Relaxed crystal structures

LiSbS (P4/nmm), relaxed in r2SCAN:
{"group": "P4/nmm", "origin": 2, "cell": {"a": 4.386, "c": 7.203}, "sites": [["Li", "2a", 0.75, 0.25, 0], ["Sb", "2c", 0.25, 0.25, 0.4912], ["S", "2c", 0.25, 0.25, 0.1534]]}
